Relaxed structures from a DFT study of OH adsorbed on Mo/Si-terminated tetragonal MoSi2(110)

They can include metastable forms and reference structures, such as a clean host or a free molecule. Learned potentials proposed many of the starting structures, and made any amorphous part.

A slab (HMo28OSi56), relaxed in rev-vdW-DF2 with the first 42 atoms held:
86
Lattice="12.0174 0 0 -6.0044 10.4182 0 0 0 22.5" pbc="T T F"
Si 10.746 0.245 6
Mo 8.155 0.744 6
Si 5.564 1.243 6
Si 3.021 1.733 6
Mo 0.43 2.232 6
Si 9.857 2.732 6
Si 7.314 3.222 6
Mo 4.723 3.721 6
Si 2.132 4.22 6
Si -0.411 4.71 6
Mo -3.002 5.209 6
Si 6.424 5.708 6
Si 3.881 6.198 6
Mo 1.29 6.697 6
Si -1.301 7.197 6
Si -3.844 7.686 6
Mo 5.583 8.186 6
Si 2.992 8.685 6
Si 0.449 9.175 6
Mo -2.142 9.674 6
Si -4.733 10.173 6
Mo 0 0 8.274
Si 9.426 0.499 8.274
Si 6.884 0.989 8.274
Mo 4.293 1.488 8.274
Si 1.702 1.988 8.274
Si -0.841 2.477 8.274
Mo 8.585 2.977 8.274
Si 5.994 3.476 8.274
Si 3.451 3.966 8.274
Mo 0.86 4.465 8.274
Si -1.731 4.964 8.274
Si 7.744 5.454 8.274
Mo 5.153 5.953 8.274
Si 2.562 6.452 8.274
Si 0.019 6.942 8.274
Mo -2.572 7.441 8.274
Si 6.854 7.941 8.274
Si 4.312 8.431 8.274
Mo 1.721 8.93 8.274
Si -0.871 9.429 8.274
Si -3.413 9.919 8.274
Mo 8.149 0.74 10.505
Mo 4.736 3.729 10.509
Mo -2.999 5.213 10.524
Mo 1.29 6.696 10.514
Mo 5.58 8.186 10.512
Mo -2.144 9.677 10.519
Si 10.753 0.24 10.585
Si 5.573 1.246 10.559
Si 3.029 1.736 10.554
Mo 0.426 2.225 10.553
Si 9.854 2.723 10.561
Si 7.315 3.225 10.562
Si 2.136 4.224 10.562
Si -0.41 4.704 10.58
Si 6.429 5.715 10.566
Si 3.879 6.198 10.57
Si -1.302 7.198 10.573
Si -3.842 7.689 10.563
Si 2.988 8.682 10.562
Si 0.44 9.171 10.564
Si -4.738 10.172 10.597
Mo 4.316 1.514 12.701
Mo 8.588 2.966 12.704
Mo 0.878 4.458 12.723
Mo 5.165 5.978 12.718
Mo -2.584 7.453 12.727
Mo 1.701 8.919 12.708
Si 9.362 0.485 12.773
Si 6.908 0.975 12.829
Si 1.791 2.039 12.78
Si 5.979 3.495 12.829
Si 3.502 3.982 12.813
Si 7.762 5.441 12.82
Si 2.538 6.467 12.829
Si 0.047 6.925 12.817
Si 6.835 7.989 12.791
Si 4.308 8.433 12.807
Si -0.915 9.458 12.836
Mo 5.986 10.405 12.782
Si -1.756 4.986 12.856
Si -3.382 9.943 12.852
Si -0.882 2.604 12.959
O -0.593 1.581 14.4
H 0.182 1.911 14.905

A slab (HMo28OSi56), relaxed in rev-vdW-DF2 with the first 42 atoms held:
86
Lattice="12.0174 0 0 -6.0044 10.4182 0 0 0 22.5" pbc="T T F"
Si 10.746 0.245 6
Mo 8.155 0.744 6
Si 5.564 1.243 6
Si 3.021 1.733 6
Mo 0.43 2.232 6
Si 9.857 2.732 6
Si 7.314 3.222 6
Mo 4.723 3.721 6
Si 2.132 4.22 6
Si -0.411 4.71 6
Mo -3.002 5.209 6
Si 6.424 5.708 6
Si 3.881 6.198 6
Mo 1.29 6.697 6
Si -1.301 7.197 6
Si -3.844 7.686 6
Mo 5.583 8.186 6
Si 2.992 8.685 6
Si 0.449 9.175 6
Mo -2.142 9.674 6
Si -4.733 10.173 6
Mo 0 0 8.274
Si 9.426 0.499 8.274
Si 6.884 0.989 8.274
Mo 4.293 1.488 8.274
Si 1.702 1.988 8.274
Si -0.841 2.477 8.274
Mo 8.585 2.977 8.274
Si 5.994 3.476 8.274
Si 3.451 3.966 8.274
Mo 0.86 4.465 8.274
Si -1.731 4.964 8.274
Si 7.744 5.454 8.274
Mo 5.153 5.953 8.274
Si 2.562 6.452 8.274
Si 0.019 6.942 8.274
Mo -2.572 7.441 8.274
Si 6.854 7.941 8.274
Si 4.312 8.431 8.274
Mo 1.721 8.93 8.274
Si -0.871 9.429 8.274
Si -3.413 9.919 8.274
Mo 8.15 0.723 10.529
Mo 0.429 2.23 10.516
Mo 4.722 3.721 10.513
Mo -3.003 5.212 10.516
Mo 1.296 6.718 10.529
Mo 5.58 8.188 10.526
Mo -2.139 9.672 10.527
Si 10.749 0.247 10.557
Si 5.562 1.244 10.558
Si 3.019 1.733 10.569
Si 9.856 2.735 10.563
Si 7.313 3.226 10.563
Si 2.131 4.215 10.562
Si -0.412 4.707 10.563
Si 6.426 5.709 10.568
Si 3.883 6.197 10.557
Si -1.304 7.195 10.558
Si -3.847 7.686 10.576
Si 2.986 8.685 10.584
Si 0.46 9.173 10.6
Si -4.731 10.174 10.575
Mo 12.006 0.011 12.716
Mo 4.3 1.49 12.711
Mo 8.578 2.965 12.708
Mo 0.867 4.478 12.708
Mo 5.143 5.956 12.711
Mo -2.564 7.43 12.715
Si 9.445 0.563 12.79
Si 6.883 1.049 12.803
Si 1.679 1.986 12.829
Si -0.812 2.487 12.835
Si 5.97 3.488 12.83
Si 3.475 3.956 12.831
Si -1.761 4.956 12.835
Si 7.766 5.455 12.828
Si 2.561 6.387 12.799
Si 0.002 6.887 12.792
Si 4.359 8.425 12.812
Si -0.924 9.437 12.82
Si 6.825 7.948 12.864
Mo 1.715 8.93 12.941
Si -3.39 9.914 12.859
O 1.749 8.918 14.889
H 0.966 9.072 15.444

A slab (HMo28OSi56), relaxed in rev-vdW-DF2 with the first 42 atoms held:
86
Lattice="12.0174 0 0 -6.0044 10.4182 0 0 0 22.5" pbc="T T F"
Si 10.746 0.245 6
Mo 8.155 0.744 6
Si 5.564 1.243 6
Si 3.021 1.733 6
Mo 0.43 2.232 6
Si 9.857 2.732 6
Si 7.314 3.222 6
Mo 4.723 3.721 6
Si 2.132 4.22 6
Si -0.411 4.71 6
Mo -3.002 5.209 6
Si 6.424 5.708 6
Si 3.881 6.198 6
Mo 1.29 6.697 6
Si -1.301 7.197 6
Si -3.844 7.686 6
Mo 5.583 8.186 6
Si 2.992 8.685 6
Si 0.449 9.175 6
Mo -2.142 9.674 6
Si -4.733 10.173 6
Mo 0 0 8.274
Si 9.426 0.499 8.274
Si 6.884 0.989 8.274
Mo 4.293 1.488 8.274
Si 1.702 1.988 8.274
Si -0.841 2.477 8.274
Mo 8.585 2.977 8.274
Si 5.994 3.476 8.274
Si 3.451 3.966 8.274
Mo 0.86 4.465 8.274
Si -1.731 4.964 8.274
Si 7.744 5.454 8.274
Mo 5.153 5.953 8.274
Si 2.562 6.452 8.274
Si 0.019 6.942 8.274
Mo -2.572 7.441 8.274
Si 6.854 7.941 8.274
Si 4.312 8.431 8.274
Mo 1.721 8.93 8.274
Si -0.871 9.429 8.274
Si -3.413 9.919 8.274
Mo 8.16 0.737 10.518
Mo 0.437 2.24 10.516
Mo 4.72 3.726 10.52
Mo -2.99 5.205 10.518
Mo 1.29 6.697 10.512
Mo 5.577 8.184 10.519
Mo -2.138 9.671 10.513
Si 10.746 0.251 10.568
Si 5.569 1.236 10.559
Si 3.024 1.734 10.562
Si 9.858 2.731 10.569
Si 7.323 3.228 10.554
Si 2.138 4.222 10.573
Si -0.412 4.713 10.572
Si 6.435 5.707 10.634
Si 3.884 6.199 10.559
Si -1.303 7.195 10.572
Si -3.839 7.674 10.553
Si 2.999 8.681 10.572
Si 0.451 9.166 10.57
Si -4.728 10.18 10.56
Mo 0.01 0.026 12.71
Mo 4.301 1.472 12.706
Mo 8.57 2.97 12.714
Mo 0.874 4.479 12.722
Mo -2.598 7.443 12.719
Mo 1.733 8.904 12.72
Si 9.412 0.493 12.837
Si 6.902 0.961 12.815
Si 1.7 2.005 12.817
Si -0.825 2.491 12.809
Si 5.986 3.435 12.759
Mo 5.178 5.947 12.793
Si 2.586 6.439 12.778
Si 0.035 6.942 12.818
Si 6.855 7.988 12.752
Si -0.89 9.408 12.823
Si -3.399 9.931 12.812
Si 3.491 3.936 12.856
Si -1.776 4.968 12.862
Si 4.36 8.451 12.855
Si 7.817 5.427 13.128
O 6.755 5.556 14.565
H 6.925 6.365 15.089
